Relaxed point defects in Mg4CdSe5 (P3m1)

Each is one defect in a periodic cell, named by the atoms that it adds and removes. Nearby atoms may have rearranged, and its site needn't be the most stable one. Unless it was free, the lattice is the bulk crystal's, which may come from another functional.

Li in place of one Mg atom (Cd8LiMg31Se40, charge +1), relaxed in r2SCAN+rVV10:
80
Lattice="8.4631 0 0 4.2316 7.3293 0 0 0 34.205" pbc="T T T"
Mg 4.205 0.152 0.005
Mg 6.342 3.747 0.052
Mg 0.03 0.018 0.177
Se 10.529 6.197 0.745
Se 8.463 2.503 0.769
Se 4.191 2.59 0.765
Se 6.415 6.172 0.836
Mg 4.179 2.51 3.367
Mg 8.435 2.48 3.371
Mg 6.343 6.139 3.421
Mg 10.516 6.149 3.354
Se 8.418 0.018 4.113
Se 6.31 3.681 4.148
Se 4.198 0.068 4.161
Se 10.525 3.714 4.155
Mg 4.221 0.038 6.744
Mg 8.447 0.014 6.709
Mg 6.338 3.678 6.735
Mg 10.56 3.695 6.74
Se 4.219 2.481 7.532
Se 8.458 2.454 7.516
Se 6.34 6.131 7.506
Se 10.569 6.14 7.526
Mg 4.193 2.403 10.102
Mg 8.43 2.388 10.09
Mg 6.313 6.059 10.083
Mg 10.54 6.067 10.097
Se 6.312 3.611 10.898
Se 10.531 3.617 10.905
Se 8.417 7.281 10.907
Se 12.658 7.269 10.903
Mg 2.098 3.606 13.465
Mg 6.339 3.598 13.458
Mg 4.222 7.255 13.463
Mg 8.446 7.272 13.472
Se 4.222 2.394 14.292
Se 8.456 2.372 14.287
Se 6.341 6.039 14.298
Se 10.568 6.051 14.298
Mg 8.42 2.307 16.831
Mg 4.184 2.35 16.839
Mg 6.305 5.979 16.846
Mg 10.527 6 16.847
Se 2.047 3.548 17.685
Se 6.314 3.528 17.703
Se 4.186 7.195 17.706
Se 8.403 7.232 17.666
Mg 6.372 3.536 20.244
Mg 2.068 3.58 20.223
Mg 4.238 7.208 20.248
Mg 8.424 7.294 20.199
Se 6.375 5.99 21.047
Se 10.53 6.046 21.011
Se 4.203 2.411 21.058
Se 8.481 2.302 21.166
Cd 6.352 5.91 23.646
Cd 10.279 5.94 23.582
Cd 4.019 2.478 23.664
Cd 8.305 2.149 23.78
Se 4.103 0.052 24.705
Se 6.28 3.502 24.75
Se 4.147 6.923 24.734
Se 10.396 3.639 24.882
Mg 3.472 5.009 26.525
Li 1.315 0.481 26.594
Mg 4.361 0.342 27.242
Mg 6.523 3.489 27.327
Se 4.104 2.858 27.944
Se 6.773 5.977 27.941
Se 8.084 1.523 28.183
Se 10.885 6.914 28.202
Cd 6.463 6.129 30.542
Cd 4.187 2.685 30.618
Cd 8.308 2.182 30.941
Cd 10.513 6.22 30.925
Se 10.412 3.698 31.51
Se 4.175 0.246 31.586
Se 6.355 3.739 31.645
Se 4.352 7.093 31.793
Mg 10.53 3.757 34.149

Li in place of one Mg atom (Cd18LiMg71Se90, charge -1), relaxed in r2SCAN+rVV10:
180
Lattice="12.6947 0 0 6.3473 10.9939 0 0 0 34.205" pbc="T T T"
Se 4.241 2.453 0.781
Se 8.473 2.453 0.781
Se 12.704 2.452 0.782
Se 6.357 6.117 0.78
Se 10.589 6.117 0.781
Se 14.82 6.117 0.78
Se 8.472 9.782 0.781
Se 12.705 9.782 0.779
Se 16.936 9.782 0.781
Mg 4.224 2.44 3.355
Mg 8.46 2.439 3.356
Mg 12.689 2.438 3.356
Mg 6.342 6.104 3.353
Mg 10.573 6.101 3.355
Mg 14.804 6.101 3.355
Mg 8.455 9.769 3.356
Mg 12.689 9.768 3.352
Mg 16.922 9.769 3.356
Se 6.341 3.66 4.154
Se 10.574 3.659 4.163
Se 14.803 3.659 4.162
Se 8.457 7.324 4.156
Se 12.688 7.325 4.155
Se 16.92 7.324 4.154
Se 10.573 10.988 4.155
Se 14.803 10.988 4.156
Se 19.035 10.99 4.163
Mg 0.007 0.013 6.746
Mg 4.239 0.007 6.735
Mg 8.469 0.006 6.737
Mg 2.118 3.67 6.745
Mg 6.354 3.672 6.734
Mg 10.59 3.67 6.746
Mg 4.238 7.337 6.735
Mg 8.47 7.337 6.737
Mg 12.7 7.337 6.735
Se 4.241 2.45 7.526
Se 8.469 2.45 7.526
Se 12.703 2.451 7.546
Se 6.354 6.116 7.528
Se 10.586 6.117 7.528
Se 14.818 6.118 7.528
Se 8.472 9.78 7.528
Se 12.701 9.779 7.531
Se 16.932 9.779 7.526
Mg 4.225 2.441 10.112
Mg 8.458 2.44 10.111
Mg 12.688 2.44 10.144
Mg 6.342 6.104 10.113
Mg 10.572 6.101 10.114
Mg 14.806 6.103 10.113
Mg 8.454 9.77 10.113
Mg 12.686 9.767 10.117
Mg 16.921 9.77 10.112
Se 2.118 3.665 10.892
Se 6.341 3.661 10.894
Se 10.563 3.664 10.891
Se 8.456 7.326 10.895
Se 12.687 7.323 10.899
Se 16.921 7.326 10.895
Se 6.339 10.981 10.892
Se 10.57 10.99 10.899
Se 14.801 10.988 10.896
Mg 4.228 0.012 13.488
Mg 8.468 0.007 13.484
Mg 12.697 0.049 13.491
Mg 10.616 3.65 13.49
Mg 6.352 3.668 13.483
Mg 14.785 3.655 13.491
Mg 8.473 7.34 13.483
Mg 12.7 7.325 13.488
Mg 16.929 7.339 13.483
Se 8.467 2.45 14.258
Se 4.239 2.453 14.263
Se 12.702 2.454 14.252
Se 6.356 6.116 14.268
Se 10.581 6.112 14.261
Se 14.82 6.115 14.263
Se 8.463 9.78 14.261
Se 12.694 9.776 14.26
Se 16.931 9.779 14.258
Li 12.68 2.441 16.814
Mg 8.483 2.452 16.845
Mg 6.339 6.102 16.85
Mg 10.564 6.05 16.848
Mg 8.405 9.791 16.849
Mg 12.674 9.758 16.839
Mg 16.945 9.787 16.846
Mg 4.183 2.462 16.852
Mg 14.806 6.054 16.852
Se 12.672 0.012 17.619
Se 10.575 3.641 17.619
Se 14.775 3.643 17.616
Se 6.337 3.651 17.632
Se 8.459 7.327 17.629
Se 12.682 7.314 17.631
Se 16.911 7.328 17.632
Se 10.561 10.987 17.632
Se 14.79 10.982 17.633
Mg 12.695 0.015 20.138
Mg 10.587 3.665 20.139
Mg 14.811 3.668 20.138
Mg 4.231 0.009 20.192
Mg 8.466 0.005 20.192
Mg 6.353 3.669 20.191
Mg 8.473 7.34 20.188
Mg 12.7 7.328 20.192
Mg 16.93 7.339 20.191
Se 8.47 2.449 21.004
Se 4.235 2.452 21.006
Se 12.7 2.452 20.998
Se 6.357 6.117 21.004
Se 10.584 6.109 21.002
Se 14.818 6.112 21.006
Se 8.462 9.783 21.003
Se 12.695 9.775 21.006
Se 16.932 9.783 21.004
Cd 4.204 2.428 23.638
Cd 8.445 2.426 23.639
Cd 12.671 2.425 23.621
Cd 6.327 6.091 23.646
Cd 10.555 6.082 23.635
Cd 14.789 6.083 23.638
Cd 8.433 9.757 23.636
Cd 12.671 9.753 23.644
Cd 16.907 9.758 23.639
Se 6.331 3.649 24.633
Se 10.564 3.648 24.639
Se 14.788 3.648 24.638
Se 8.45 7.318 24.633
Se 12.676 7.312 24.631
Se 16.908 7.317 24.633
Se 10.558 10.98 24.632
Se 14.792 10.98 24.636
Se 19.023 10.985 24.639
Mg 0.011 0.011 27.192
Mg 4.242 0.011 27.188
Mg 8.474 0.01 27.192
Mg 2.126 3.675 27.191
Mg 6.359 3.675 27.19
Mg 10.59 3.676 27.191
Mg 4.243 7.34 27.19
Mg 8.475 7.34 27.19
Mg 12.706 7.339 27.188
Se 4.244 2.454 27.993
Se 8.475 2.454 27.993
Se 12.706 2.455 27.994
Se 6.36 6.12 27.992
Se 10.591 6.119 27.993
Se 14.822 6.12 27.993
Se 8.475 9.784 27.993
Se 12.705 9.782 27.992
Se 16.938 9.783 27.993
Cd 4.214 2.428 30.636
Cd 8.447 2.429 30.637
Cd 12.677 2.428 30.636
Cd 6.33 6.093 30.636
Cd 10.562 6.092 30.637
Cd 14.793 6.093 30.637
Cd 8.446 9.757 30.636
Cd 12.677 9.757 30.637
Cd 16.91 9.758 30.636
Se 6.334 3.654 31.617
Se 10.567 3.654 31.618
Se 14.798 3.654 31.618
Se 8.45 7.318 31.617
Se 12.682 7.318 31.617
Se 16.913 7.319 31.617
Se 10.566 10.983 31.617
Se 14.798 10.983 31.616
Se 19.03 10.984 31.617
Mg 0.009 0.009 34.185
Mg 4.24 0.009 34.184
Mg 8.473 0.01 34.184
Mg 2.125 3.673 34.185
Mg 6.357 3.674 34.184
Mg 10.589 3.674 34.185
Mg 4.241 7.339 34.184
Mg 8.472 7.339 34.184
Mg 12.704 7.338 34.184

Li in place of one Mg atom (Cd18LiMg71Se90, atomic moments summing to 0.7 μB), relaxed in r2SCAN+rVV10:
180
Lattice="12.6947 0 0 6.3473 10.9939 0 0 0 34.205" pbc="T T T"
Mg 0.012 0.009 0
Mg 4.243 0.009 0.001
Mg 8.475 0.009 0.001
Mg 2.128 3.674 0.001
Mg 6.359 3.674 0
Mg 10.591 3.674 0.001
Mg 4.244 7.339 0.001
Mg 8.474 7.339 0
Mg 12.706 7.339 0
Se 4.244 2.452 0.784
Se 8.475 2.453 0.783
Se 12.707 2.452 0.784
Se 6.359 6.117 0.784
Se 10.59 6.117 0.782
Se 14.822 6.117 0.783
Se 8.474 9.782 0.783
Se 12.707 9.781 0.783
Se 16.938 9.782 0.783
Mg 4.233 2.443 3.366
Mg 8.466 2.442 3.364
Mg 12.697 2.442 3.365
Mg 6.35 6.107 3.365
Mg 10.581 6.106 3.363
Mg 14.812 6.106 3.364
Mg 8.464 9.772 3.364
Mg 12.696 9.772 3.364
Mg 16.928 9.772 3.364
Se 0.002 0 4.157
Se 8.465 -0.001 4.156
Se 2.117 3.664 4.158
Se 6.351 3.664 4.155
Se 10.582 3.664 4.157
Se 4.233 7.329 4.154
Se 8.466 7.328 4.155
Se 12.696 7.329 4.155
Se 10.58 10.993 4.154
Mg 0.015 0.014 6.741
Mg 4.245 0.008 6.737
Mg 8.478 0.009 6.739
Mg 2.128 3.673 6.742
Mg 6.364 3.673 6.738
Mg 10.597 3.672 6.741
Mg 4.245 7.341 6.737
Mg 8.478 7.339 6.738
Mg 12.707 7.337 6.738
Se 4.248 2.452 7.525
Se 8.481 2.453 7.53
Se 12.71 2.453 7.543
Se 6.361 6.117 7.524
Se 10.593 6.116 7.531
Se 14.825 6.119 7.527
Se 8.476 9.782 7.53
Se 12.709 9.781 7.528
Se 16.943 9.784 7.53
Mg 4.246 2.446 10.107
Mg 8.479 2.444 10.113
Mg 12.707 2.447 10.132
Mg 6.356 6.11 10.106
Mg 10.586 6.105 10.114
Mg 14.823 6.114 10.109
Mg 8.467 9.776 10.113
Mg 12.701 9.773 10.109
Mg 16.938 9.782 10.113
Se 0.01 0.002 10.911
Se 4.239 0.002 10.898
Se 8.468 0 10.904
Se 2.137 3.673 10.891
Se 6.364 3.667 10.899
Se 10.588 3.667 10.913
Se 4.244 7.337 10.899
Se 8.47 7.331 10.899
Se 12.703 7.33 10.899
Mg 0.029 0.049 13.506
Mg 4.249 0.012 13.478
Mg 8.49 0.014 13.484
Mg 2.13 3.671 13.48
Mg 6.38 3.674 13.478
Mg 10.636 3.664 13.507
Mg 8.485 7.343 13.479
Mg 12.714 7.334 13.478
Mg 4.257 7.352 13.478
Se 4.264 2.455 14.265
Se 8.493 2.457 14.276
Se 12.743 2.47 14.276
Se 6.369 6.119 14.276
Se 10.597 6.121 14.276
Se 14.839 6.127 14.265
Se 8.486 9.782 14.275
Se 12.716 9.782 14.268
Se 16.954 9.79 14.276
Mg 4.211 2.446 16.837
Li 12.653 2.416 16.841
Mg 6.347 6.103 16.847
Mg 14.81 6.079 16.837
Mg 12.692 9.764 16.838
Mg 8.495 2.451 16.853
Mg 10.573 6.061 16.854
Mg 8.424 9.786 16.854
Mg 16.957 9.789 16.853
Se 12.692 0.011 17.639
Se 2.122 3.662 17.625
Se 6.349 3.655 17.649
Se 10.586 3.652 17.644
Se 8.465 7.327 17.649
Se 12.693 7.323 17.647
Se 16.922 7.329 17.648
Se 10.578 10.987 17.648
Se 14.807 10.987 17.653
Mg 0.011 0.012 20.155
Mg 4.241 0.011 20.2
Mg 8.475 0.008 20.203
Mg 2.117 3.668 20.154
Mg 6.359 3.674 20.198
Mg 10.59 3.674 20.159
Mg 4.245 7.339 20.198
Mg 8.48 7.343 20.199
Mg 12.708 7.332 20.201
Se 4.239 2.456 21.015
Se 8.474 2.452 21.021
Se 12.705 2.452 21.018
Se 6.363 6.118 21.018
Se 10.592 6.116 21.024
Se 14.826 6.111 21.017
Se 8.474 9.786 21.022
Se 12.704 9.778 21.021
Se 16.94 9.782 21.02
Cd 4.208 2.424 23.638
Cd 8.446 2.423 23.646
Cd 12.673 2.423 23.634
Cd 6.33 6.09 23.644
Cd 10.558 6.086 23.645
Cd 14.789 6.085 23.639
Cd 8.439 9.755 23.643
Cd 12.673 9.753 23.646
Cd 16.907 9.756 23.645
Se 6.334 3.652 24.644
Se 14.798 3.651 24.649
Se 8.451 7.318 24.649
Se 12.684 7.315 24.647
Se 16.914 7.316 24.644
Se 10.565 10.983 24.646
Se 10.568 3.651 24.654
Se 14.797 10.981 24.652
Se 19.03 10.984 24.654
Mg 0.015 0.012 27.216
Mg 4.245 0.012 27.211
Mg 8.477 0.012 27.215
Mg 2.13 3.677 27.214
Mg 6.361 3.677 27.211
Mg 10.593 3.677 27.216
Mg 4.246 7.34 27.211
Mg 8.478 7.341 27.213
Mg 12.709 7.34 27.211
Se 4.246 2.455 28.002
Se 8.476 2.456 28.003
Se 12.709 2.455 28.004
Se 6.362 6.12 28.001
Se 10.594 6.121 28.003
Se 14.825 6.12 28.003
Se 8.479 9.784 28.003
Se 12.708 9.783 28.002
Se 16.941 9.783 28.002
Cd 4.215 2.428 30.649
Cd 8.447 2.428 30.649
Cd 12.678 2.428 30.649
Cd 6.331 6.092 30.648
Cd 10.563 6.093 30.649
Cd 14.795 6.093 30.649
Cd 8.447 9.757 30.649
Cd 12.679 9.757 30.649
Cd 16.91 9.757 30.649
Se 6.337 3.654 31.625
Se 10.569 3.655 31.625
Se 14.801 3.655 31.625
Se 8.453 7.319 31.625
Se 12.685 7.319 31.625
Se 16.917 7.319 31.625
Se 10.569 10.984 31.625
Se 14.801 10.984 31.625
Se 19.032 10.984 31.625

Sb in place of one Se atom (Cd8Mg32SbSe39, charge +1), loosely relaxed in r2SCAN+rVV10:
80
Lattice="8.4631 0 0 4.2316 7.3293 0 0 0 34.205" pbc="T T T"
Mg 10.512 3.632 0.115
Mg 8.395 7.301 0.12
Mg 6.272 3.63 0.214
Se 8.411 2.367 0.777
Se 6.246 6.116 0.779
Se 10.539 6.093 0.786
Se 4.152 2.409 0.858
Mg 4.184 2.415 3.44
Mg 8.434 2.399 3.377
Mg 6.294 6.103 3.378
Mg 10.556 6.092 3.386
Se 6.319 3.646 4.114
Se 10.524 3.648 4.147
Se 8.424 7.286 4.143
Se 12.653 7.304 4.168
Mg 0.042 0.031 6.741
Mg 4.269 0.018 6.726
Mg 2.147 3.696 6.728
Mg 6.394 3.696 6.702
Se 4.283 2.478 7.467
Se 8.505 2.48 7.503
Se 6.394 6.136 7.502
Se 10.628 6.143 7.498
Mg 4.318 2.489 10.041
Mg 8.54 2.486 10.073
Mg 6.428 6.146 10.072
Mg 10.666 6.154 10.066
Se 4.313 0.045 10.84
Se 2.201 3.704 10.84
Se 0.084 0.042 10.87
Se 6.423 3.702 10.868
Mg 0.191 0.112 13.431
Mg 4.416 0.106 13.394
Mg 2.299 3.774 13.393
Mg 6.523 3.768 13.425
Se 4.408 2.548 14.222
Se 8.66 2.57 14.225
Se 6.553 6.219 14.225
Se 10.768 6.22 14.219
Mg 4.438 2.556 16.765
Mg 8.709 2.604 16.775
Mg 6.615 6.227 16.774
Mg 10.828 6.244 16.762
Se 0.261 0.141 17.529
Se 6.551 3.772 17.568
Se 4.493 0.123 17.654
Se 2.36 3.819 17.658
Mg 0.46 0.262 20.045
Mg 6.635 3.828 20.098
Mg 4.58 0.226 20.199
Mg 2.481 3.855 20.204
Se 8.789 2.702 20.902
Se 6.74 6.259 20.901
Se 11.04 6.379 20.982
Se 4.543 2.625 21.108
Cd 8.135 2.22 23.431
Cd 5.988 5.933 23.424
Sb 11.854 6.845 23.42
Cd 4.116 2.363 23.716
Se 6.237 3.609 24.644
Cd 9.69 5.59 24.601
Se 3.566 0.009 24.864
Se 1.793 3.078 24.855
Mg 6.178 3.577 27.204
Mg 10.387 3.44 27.383
Mg 8.175 7.282 27.392
Se 10.35 5.978 27.964
Se 4.108 2.38 28.099
Se 8.227 2.367 28.154
Se 6.16 5.953 28.164
Mg 12.483 7.212 28.597
Cd 4.071 2.342 30.723
Cd 10.212 5.894 30.693
Cd 8.238 2.482 30.811
Cd 6.267 5.881 30.819
Se 12.479 7.207 31.4
Se 10.44 3.54 31.726
Se 8.283 7.268 31.732
Se 6.126 3.53 31.842
Mg 12.605 7.286 34.117

Sb in place of one Se atom (Cd18Mg72SbSe89, charge -1), relaxed in r2SCAN+rVV10:
180
Lattice="12.6947 0 0 6.3473 10.9939 0 0 0 34.205" pbc="T T T"
Se 4.248 2.448 0.755
Se 8.465 2.448 0.754
Se 12.703 2.445 0.751
Se 6.356 6.101 0.752
Se 10.592 6.111 0.757
Se 14.814 6.111 0.758
Se 8.474 9.772 0.751
Se 12.703 9.768 0.756
Se 16.932 9.772 0.75
Mg 4.234 2.439 3.316
Mg 8.459 2.439 3.315
Mg 12.693 2.437 3.313
Mg 6.346 6.098 3.313
Mg 10.58 6.103 3.317
Mg 14.807 6.102 3.318
Mg 8.464 9.765 3.313
Mg 12.693 9.764 3.316
Mg 16.923 9.765 3.312
Se 2.114 3.657 4.134
Se 6.345 3.658 4.14
Se 10.576 3.657 4.133
Se 4.23 7.321 4.134
Se 8.46 7.321 4.133
Se 12.693 7.322 4.14
Se 6.345 10.985 4.13
Se 10.577 10.987 4.133
Se 14.808 10.987 4.133
Mg 4.238 0 6.701
Mg 8.47 -0.001 6.701
Mg 2.122 3.664 6.702
Mg 6.354 3.665 6.707
Mg 10.586 3.664 6.701
Mg 4.238 7.33 6.702
Mg 8.47 7.33 6.701
Mg 12.701 7.329 6.707
Mg 6.354 10.993 6.698
Se 4.238 2.443 7.51
Se 8.472 2.443 7.51
Se 12.702 2.442 7.51
Se 6.355 6.11 7.51
Se 10.585 6.107 7.511
Se 14.819 6.107 7.512
Se 8.47 9.773 7.51
Se 12.702 9.774 7.511
Se 16.934 9.773 7.511
Mg 4.228 2.43 10.082
Mg 8.465 2.43 10.082
Mg 12.693 2.431 10.083
Mg 6.346 6.1 10.081
Mg 10.575 6.095 10.083
Mg 14.811 6.095 10.084
Mg 8.46 9.763 10.083
Mg 12.693 9.763 10.082
Mg 16.926 9.762 10.083
Se 2.113 3.651 10.885
Se 6.345 3.653 10.872
Se 10.577 3.651 10.885
Se 4.23 7.318 10.884
Se 8.46 7.319 10.884
Se 12.692 7.317 10.876
Se 6.345 10.983 10.887
Se 10.576 10.981 10.884
Se 14.809 10.981 10.884
Mg 6.355 3.657 13.444
Mg 12.7 7.32 13.45
Mg 2.121 3.655 13.463
Mg 10.587 3.654 13.462
Mg 4.239 7.324 13.462
Mg 8.468 7.324 13.461
Mg 6.353 10.988 13.466
Mg 10.583 10.984 13.461
Mg 14.819 10.984 13.462
Se 4.244 2.437 14.24
Se 8.467 2.437 14.242
Se 6.354 6.095 14.241
Se 10.586 6.101 14.24
Se 14.816 6.102 14.238
Se 12.702 9.762 14.239
Se 12.702 2.436 14.257
Se 8.469 9.766 14.255
Se 16.934 9.766 14.255
Mg 4.241 2.428 16.816
Mg 8.453 2.428 16.819
Mg 12.693 2.421 16.843
Mg 6.344 6.078 16.819
Mg 10.574 6.088 16.817
Mg 14.808 6.089 16.815
Mg 12.691 9.75 16.816
Mg 8.455 9.757 16.841
Mg 16.927 9.756 16.841
Se 2.125 3.647 17.586
Se 6.346 3.644 17.625
Se 10.566 3.647 17.591
Se 4.23 7.3 17.588
Se 8.456 7.3 17.588
Se 12.69 7.307 17.597
Se 6.342 10.975 17.623
Se 10.583 10.98 17.588
Se 14.797 10.98 17.589
Mg 2.134 3.653 20.17
Mg 6.356 3.653 20.216
Mg 10.579 3.653 20.176
Mg 4.239 7.305 20.171
Mg 8.466 7.304 20.171
Mg 12.698 7.313 20.179
Mg 6.352 10.982 20.23
Mg 10.596 10.991 20.17
Mg 14.804 10.988 20.172
Se 12.705 2.463 20.895
Se 10.585 6.095 20.946
Se 14.815 6.095 20.944
Se 8.504 9.744 20.882
Se 16.899 9.743 20.887
Se 12.7 9.756 20.946
Se 4.24 2.431 20.978
Se 8.474 2.43 20.977
Se 6.354 6.099 20.977
Cd 12.696 2.351 23.575
Cd 10.557 6.071 23.61
Cd 14.792 6.073 23.605
Cd 12.681 9.735 23.608
Cd 8.45 9.778 23.557
Cd 16.919 9.752 23.565
Cd 4.206 2.415 23.657
Cd 8.491 2.402 23.654
Cd 6.34 6.121 23.657
Se 6.355 3.648 24.565
Se 10.599 3.658 24.567
Se 14.797 3.663 24.576
Se 8.489 7.313 24.569
Se 12.682 7.298 24.572
Se 16.88 7.286 24.576
Se 14.772 10.948 24.576
Se 10.605 10.961 24.579
Sb 6.335 10.929 24.693
Mg 10.6 3.648 27.122
Mg 2.112 3.651 27.128
Mg 6.357 3.656 27.126
Mg 4.235 7.333 27.13
Mg 8.468 7.336 27.125
Mg 12.699 7.316 27.137
Mg 10.578 10.974 27.135
Mg 14.829 10.97 27.131
Mg 6.357 10.991 27.383
Se 4.239 2.433 27.929
Se 8.477 2.43 27.927
Se 6.355 6.103 27.931
Se 10.581 6.097 27.934
Se 14.819 6.098 27.939
Se 12.703 9.762 27.94
Se 12.704 2.487 28.037
Se 8.514 9.742 28.035
Se 16.896 9.741 28.034
Cd 4.22 2.424 30.566
Cd 8.463 2.424 30.563
Cd 6.341 6.095 30.57
Cd 10.575 6.091 30.566
Cd 14.798 6.089 30.571
Cd 12.684 9.751 30.574
Cd 12.687 2.455 30.659
Cd 8.481 9.739 30.656
Cd 16.885 9.737 30.655
Se 4.248 0 31.597
Se 8.433 0.001 31.597
Se 6.345 3.648 31.552
Se 2.136 3.662 31.598
Se 10.552 3.665 31.597
Se 4.227 7.286 31.597
Se 8.461 7.287 31.597
Se 12.69 7.314 31.573
Se 6.34 10.977 31.586
Mg 4.245 0.004 34.149
Mg 8.464 0.004 34.149
Mg 6.355 3.664 34.112
Mg 4.239 7.322 34.149
Mg 8.471 7.323 34.149
Mg 12.702 7.328 34.132
Mg 6.354 10.993 34.141
Mg 2.13 3.667 34.151
Mg 10.58 3.668 34.15

Sb in place of one Se atom (Cd18Mg72SbSe89, atomic moments summing to 0.5 μB), relaxed in r2SCAN+rVV10:
180
Lattice="12.6947 0 0 6.3473 10.9939 0 0 0 34.205" pbc="T T T"
Mg 0.005 0.01 0.001
Mg 4.245 0.014 0.023
Mg 8.462 0.012 0.018
Mg 2.13 3.679 0.024
Mg 10.577 3.678 0.025
Mg 4.237 7.332 0.018
Mg 8.467 7.331 0.024
Se 4.244 2.456 0.805
Se 8.461 2.455 0.803
Se 12.701 2.454 0.792
Se 6.351 6.109 0.803
Se 10.591 6.122 0.804
Se 14.81 6.122 0.803
Se 8.469 9.782 0.792
Se 12.701 9.774 0.804
Se 16.931 9.782 0.791
Mg 4.233 2.446 3.374
Mg 8.458 2.446 3.372
Mg 12.694 2.444 3.364
Mg 6.345 6.106 3.372
Mg 10.58 6.111 3.373
Mg 14.807 6.111 3.372
Mg 8.46 9.775 3.364
Mg 12.693 9.771 3.372
Mg 16.925 9.774 3.363
Se 4.229 0 4.163
Se 8.462 0.001 4.163
Se 12.692 0.001 4.161
Se 6.345 3.666 4.172
Se 10.578 3.665 4.162
Se 14.808 3.666 4.163
Se 8.46 7.332 4.162
Se 12.692 7.33 4.172
Se 16.924 7.332 4.163
Mg 0.002 0.005 6.73
Mg 4.233 0.003 6.732
Mg 8.466 0.003 6.733
Mg 2.117 3.669 6.732
Mg 6.35 3.668 6.739
Mg 10.582 3.668 6.731
Mg 4.234 7.335 6.733
Mg 8.465 7.334 6.732
Mg 12.696 7.333 6.739
Se 4.232 2.446 7.532
Se 8.467 2.446 7.533
Se 12.697 2.447 7.534
Se 6.35 6.114 7.533
Se 10.579 6.111 7.534
Se 14.814 6.111 7.534
Se 8.464 9.777 7.534
Se 12.697 9.778 7.534
Se 16.93 9.778 7.534
Mg 4.222 2.437 10.1
Mg 8.457 2.438 10.101
Mg 12.687 2.437 10.101
Mg 6.34 6.105 10.101
Mg 10.57 6.102 10.102
Mg 14.804 6.102 10.102
Mg 8.454 9.768 10.102
Mg 12.687 9.769 10.102
Mg 16.92 9.769 10.102
Se 6.339 3.659 10.898
Se 10.571 3.658 10.906
Se 14.801 3.658 10.905
Se 8.454 7.325 10.906
Se 12.686 7.324 10.9
Se 16.918 7.325 10.905
Se 10.569 10.988 10.905
Se 14.803 10.988 10.905
Se 19.034 10.989 10.909
Mg 6.34 3.661 13.462
Mg 10.575 3.66 13.473
Mg 14.804 3.66 13.472
Mg 8.458 7.328 13.473
Mg 12.69 7.326 13.464
Mg 16.92 7.328 13.472
Mg 10.571 10.991 13.472
Mg 14.806 10.99 13.472
Mg 19.037 10.991 13.477
Se 4.228 2.441 14.275
Se 8.455 2.441 14.271
Se 12.69 2.44 14.28
Se 6.341 6.102 14.27
Se 10.576 6.106 14.27
Se 14.803 6.105 14.27
Se 8.458 9.77 14.28
Se 12.689 9.768 14.27
Se 16.92 9.77 14.28
Mg 4.219 2.432 16.839
Mg 8.435 2.434 16.833
Mg 12.677 2.43 16.846
Mg 6.328 6.082 16.832
Mg 10.566 6.096 16.833
Mg 14.789 6.093 16.832
Mg 8.446 9.758 16.846
Mg 12.673 9.757 16.832
Mg 16.907 9.759 16.846
Se 10.552 3.652 17.63
Se 14.797 3.653 17.642
Se 8.442 7.306 17.629
Se 16.908 7.306 17.633
Se 10.565 10.983 17.644
Se 14.783 10.985 17.635
Se 19.023 10.98 17.642
Se 6.327 3.649 17.667
Se 12.679 7.317 17.653
Mg 0.004 0.006 20.212
Mg 8.423 0.01 20.196
Mg 6.331 3.654 20.24
Mg 10.55 3.664 20.192
Mg 14.806 3.666 20.208
Mg 4.221 7.289 20.193
Mg 8.448 7.3 20.19
Mg 12.687 7.325 20.219
Mg 10.579 10.989 20.21
Se 16.9 9.756 20.905
Se 4.212 2.431 21.024
Se 8.452 2.437 21.03
Se 12.674 2.464 20.955
Se 6.336 6.099 21.031
Se 10.57 6.102 21
Se 14.8 6.102 21.026
Se 8.467 9.743 20.951
Se 12.684 9.766 21.03
Cd 16.841 9.696 23.513
Cd 12.534 2.415 23.601
Cd 10.588 6.101 23.639
Cd 8.358 9.612 23.589
Cd 4.143 2.388 23.678
Cd 8.425 2.428 23.684
Cd 6.317 6.062 23.686
Cd 14.783 6.058 23.68
Cd 12.644 9.771 23.685
Se 6.276 3.609 24.638
Se 14.713 3.615 24.627
Se 12.689 7.325 24.643
Se 16.902 7.316 24.642
Se 10.475 10.924 24.623
Se 14.809 10.965 24.636
Se 10.508 3.7 24.662
Se 8.461 7.229 24.663
Sb 19.014 10.97 24.802
Mg 8.478 0.001 27.225
Mg 6.343 3.665 27.21
Mg 10.585 3.669 27.232
Mg 14.798 3.665 27.204
Mg 8.464 7.341 27.233
Mg 12.694 7.333 27.219
Mg 16.931 7.349 27.227
Mg 10.565 10.99 27.203
Mg 0.019 0.019 27.56
Se 4.223 2.442 27.988
Se 8.462 2.447 28
Se 6.345 6.111 28
Se 10.581 6.116 28.012
Se 14.817 6.113 27.991
Se 12.696 9.784 27.986
Se 12.697 2.514 28.114
Se 8.517 9.748 28.113
Se 16.893 9.759 28.094
Cd 4.215 2.434 30.639
Cd 14.797 6.102 30.641
Cd 12.679 9.766 30.638
Cd 8.453 2.437 30.652
Cd 6.335 6.102 30.652
Cd 10.571 6.106 30.656
Cd 16.883 9.751 30.747
Cd 12.685 2.483 30.759
Cd 8.486 9.747 30.759
Se 12.686 0 31.634
Se 6.334 3.658 31.617
Se 12.691 7.33 31.624
Se 4.251 0.014 31.659
Se 8.426 0.01 31.652
Se 2.138 3.68 31.66
Se 10.542 3.678 31.663
Se 4.221 7.298 31.653
Se 8.452 7.294 31.662
Mg 6.352 3.673 34.191
Mg 12.7 7.339 34.199
